Relaxed surfaces of PrZrN2 (R-3m)

Miller indices refer to the conventional cell with roughly a = 3.4 Å, c = 17.4 Å. A slab's termination, or an adsorbate's site, needn't be the most stable one. Unless it was free, the lattice is the bulk crystal's, which may come from another functional.

A (10-14) slab with NH3 added as an adsorbate (H3N17Pr8Zr8), relaxed in r2SCAN with the first 16 atoms held:
36
Lattice="6.7752 0 0 0 6.9904 0 0 0 23.1272" pbc="T T F"
Pr 1.694 2.013 6.644
Pr 5.081 2.013 6.644
N 0 4.005 6.644
N 3.388 4.005 6.644
N 0 0.091 6.806
N 3.388 0.091 6.806
Zr 1.694 5.519 6.858
Zr 5.081 5.519 6.858
N 1.694 5.649 8.909
N 5.081 5.649 8.909
Zr 0 0.231 9.1
Zr 3.388 0.231 9.1
N 1.694 1.745 9.127
N 5.081 1.745 9.127
Pr 0 3.671 9.159
Pr 3.388 3.671 9.159
N 0 0.319 11.507
N 3.388 0.317 11.501
Pr 1.687 5.382 11.483
Pr 5.088 5.382 11.483
Zr 1.683 1.84 11.557
Zr 5.092 1.84 11.557
N 0 3.4 11.712
N 3.388 3.411 11.714
N 1.705 1.974 13.802
N 5.07 1.974 13.802
Zr 0 3.542 13.837
Zr 3.388 3.533 13.765
Pr 3.388 0.046 14.014
Pr 0 0.053 14.005
N 1.699 5.056 13.984
N 5.076 5.056 13.984
N 0 3.524 16.33
H 0.82 4.053 16.613
H 5.955 4.053 16.613
H 0 2.652 16.849

A (10-14) slab with NH3 added as an adsorbate (H3N17Pr8Zr8), relaxed in r2SCAN with the first 16 atoms held:
36
Lattice="6.7752 0 0 0 6.9904 0 0 0 23.1272" pbc="T T F"
Pr 1.694 2.013 6.644
Pr 5.081 2.013 6.644
N 0 4.005 6.644
N 3.388 4.005 6.644
N 0 0.091 6.806
N 3.388 0.091 6.806
Zr 1.694 5.519 6.858
Zr 5.081 5.519 6.858
N 1.694 5.649 8.909
N 5.081 5.649 8.909
Zr 0 0.231 9.1
Zr 3.388 0.231 9.1
N 1.694 1.745 9.127
N 5.081 1.745 9.127
Pr 0 3.671 9.159
Pr 3.388 3.671 9.159
N 0.001 0.319 11.481
N 3.387 0.315 11.497
Zr 1.688 1.82 11.533
Zr 5.088 1.821 11.539
Pr 1.689 5.391 11.48
Pr 5.086 5.39 11.484
N 0 3.405 11.714
N 3.388 3.406 11.717
N 1.691 1.971 13.815
N 5.084 1.966 13.809
Zr 0.003 3.523 13.762
Zr 3.384 3.53 13.767
Pr 3.386 0.049 13.976
N 1.691 5.035 13.99
N 5.077 5.03 14.004
Pr 0.004 0.056 14.07
H 5.758 5.543 16.269
N 6.406 6.226 16.672
H 0.447 5.71 16.984
H 5.971 6.647 17.484
